Relaxed surfaces of LiAuAg6 (P4/mmm)

Miller indices refer to the conventional cell with roughly a = 4.1 Å, c = 8.1 Å. A slab's termination, or an adsorbate's site, needn't be the most stable one. Unless it was free, the lattice is the bulk crystal's, which may come from another functional.

A (112) slab (30 Ag, 5 Au and 5 Li atoms), relaxed in r2SCAN:
40
Lattice="5.7406 0 0 0 10.0107 0 0 0 23.8428" pbc="T T F"
Li 2.87 8.321 7.128
Ag 1.431 0.849 7.246
Ag 4.31 0.849 7.246
Ag 0 3.361 7.226
Ag 2.87 3.354 7.238
Ag 1.415 5.859 7.25
Ag 4.325 5.859 7.25
Au 0 8.321 7.286
Li 0 6.722 9.549
Ag 0 1.728 9.608
Ag 2.87 1.715 9.586
Ag 1.437 4.244 9.606
Ag 4.304 4.244 9.606
Au 2.87 6.719 9.557
Ag 1.448 9.203 9.565
Ag 4.292 9.203 9.565
Ag 0 0.067 11.921
Ag 2.87 0.067 11.921
Au 0 5.073 11.921
Li 2.87 5.073 11.921
Ag 1.436 7.544 11.887
Ag 4.305 7.544 11.887
Ag 1.436 2.602 11.956
Ag 4.305 2.602 11.956
Ag 1.437 5.902 14.236
Ag 4.304 5.902 14.236
Ag 0 8.417 14.235
Ag 1.448 0.943 14.278
Ag 4.292 0.943 14.278
Li 0 3.423 14.294
Au 2.87 3.427 14.286
Ag 2.87 8.431 14.257
Au 0 1.824 16.557
Ag 1.415 4.287 16.593
Ag 4.325 4.287 16.593
Ag 0 6.784 16.617
Ag 2.87 6.792 16.605
Ag 1.431 9.297 16.596
Ag 4.31 9.297 16.596
Li 2.87 1.825 16.715

A (001) slab (12 Ag, 2 Au and 2 Li atoms), relaxed in r2SCAN with the first 8 atoms held:
16
Lattice="4.0592 0 0 0 4.0592 0 0 0 28.7844" pbc="T T F"
Ag 0 0 11.301
Ag 2.03 2.03 11.301
Ag 2.03 0 13.383
Ag 0 2.03 13.383
Li 0 0 15.401
Au 2.03 2.03 15.401
Ag 2.03 0 17.419
Ag 0 2.03 17.419
Li 0 0 6.949
Au 2.03 2.03 7.259
Ag 2.03 0 9.215
Ag 0 2.03 9.215
Ag 0 0 19.505
Ag 2.03 2.03 19.505
Ag 2.03 0 21.543
Ag 0 2.03 21.543

A (100) slab (18 Ag, 3 Au and 3 Li atoms), relaxed in r2SCAN with the first 8 atoms held:
24
Lattice="4.0592 0 0 0 8.2012 0 0 0 24.548" pbc="T T F"
Li 0 0 11.259
Ag 2.03 2.018 11.259
Ag 0 4.101 11.259
Ag 2.03 6.183 11.259
Au 2.03 0 13.289
Ag 0 2.018 13.289
Ag 2.03 4.101 13.289
Ag 0 6.183 13.289
Li 0 0 7.212
Ag 2.03 2.12 7.249
Ag 0 4.101 7.193
Ag 2.03 6.082 7.249
Au 2.03 0 9.142
Ag 0 2.006 9.221
Ag 0 6.195 9.221
Ag 2.03 4.101 9.26
Li 0 0 15.328
Ag 2.03 2.051 15.323
Ag 2.03 6.15 15.323
Ag 0 4.101 15.361
Au 2.03 0 17.228
Ag 0 2.005 17.342
Ag 2.03 4.101 17.349
Ag 0 6.196 17.342

A (113) slab (72 Ag, 12 Au and 12 Li atoms), relaxed in r2SCAN:
96
Lattice="5.7406 0 0 0 23.783 0 0 0 26.2774" pbc="T T F"
Li 0 23.517 7.208
Au 2.87 0.15 7.317
Ag 1.408 2.504 7.738
Ag 4.332 2.504 7.738
Ag 1.442 14.398 7.81
Ag 4.299 14.398 7.81
Ag 0 4.929 8.217
Ag 2.87 4.918 8.201
Ag 0 16.818 8.214
Ag 2.87 16.83 8.238
Ag 1.453 7.343 8.711
Ag 4.287 7.343 8.711
Ag 1.415 19.24 8.715
Ag 4.326 19.24 8.715
Li 2.87 21.693 8.919
Li 0 9.764 9.046
Au 2.87 9.725 9.215
Au 0 21.618 9.187
Ag 1.438 12.197 9.607
Ag 4.303 12.197 9.607
Ag 1.408 0.314 9.673
Ag 4.333 0.314 9.673
Ag 0 2.808 10.204
Ag 2.87 2.828 10.221
Ag 0 14.675 10.216
Ag 2.87 14.682 10.226
Ag 1.43 5.294 10.709
Ag 4.311 5.294 10.709
Ag 1.438 17.176 10.725
Ag 4.303 17.176 10.725
Au 0 7.744 11.139
Li 2.87 7.738 11.126
Au 2.87 19.634 11.129
Li 0 19.604 11.151
Ag 1.422 10.181 11.62
Ag 4.318 10.181 11.62
Ag 1.448 22.052 11.631
Ag 4.292 22.052 11.631
Ag 0 0.737 12.158
Ag 2.87 0.752 12.151
Ag 0 12.635 12.153
Ag 2.87 12.63 12.158
Ag 1.43 3.23 12.695
Ag 4.311 3.23 12.695
Ag 1.434 15.107 12.7
Ag 4.307 15.107 12.7
Li 0 5.662 13.134
Au 2.87 5.663 13.128
Au 0 17.541 13.15
Li 2.87 17.542 13.144
Ag 1.436 8.097 13.578
Ag 4.304 8.097 13.578
Ag 1.44 19.974 13.582
Ag 4.3 19.974 13.582
Ag 0 10.574 14.119
Ag 2.87 10.569 14.125
Ag 0 22.452 14.127
Ag 2.87 22.467 14.12
Ag 1.422 1.152 14.647
Ag 4.318 1.152 14.647
Ag 1.448 13.023 14.657
Ag 4.293 13.023 14.657
Au 0 3.57 15.148
Li 2.87 3.6 15.126
Au 2.87 15.46 15.138
Li 0 15.466 15.152
Ag 1.433 6.028 15.553
Ag 4.308 6.028 15.553
Ag 1.44 17.909 15.568
Ag 4.3 17.909 15.568
Ag 0 8.522 16.051
Ag 2.87 8.529 16.062
Ag 0 20.376 16.056
Ag 2.87 20.396 16.073
Ag 1.463 22.89 16.604
Ag 4.278 22.89 16.604
Ag 1.433 11.007 16.67
Ag 4.308 11.007 16.67
Au 2.87 1.586 17.091
Au 0 13.479 17.062
Li 2.87 13.44 17.232
Li 0 1.511 17.358
Ag 1.456 3.964 17.563
Ag 4.285 3.964 17.563
Ag 1.417 15.861 17.566
Ag 4.324 15.861 17.566
Ag 0 6.374 18.04
Ag 2.87 6.386 18.063
Ag 0 18.286 18.077
Ag 2.87 18.275 18.06
Ag 1.428 8.806 18.468
Ag 4.312 8.806 18.468
Ag 1.462 20.7 18.54
Ag 4.279 20.7 18.54
Au 0 23.054 18.96
Li 2.87 23.47 19.069
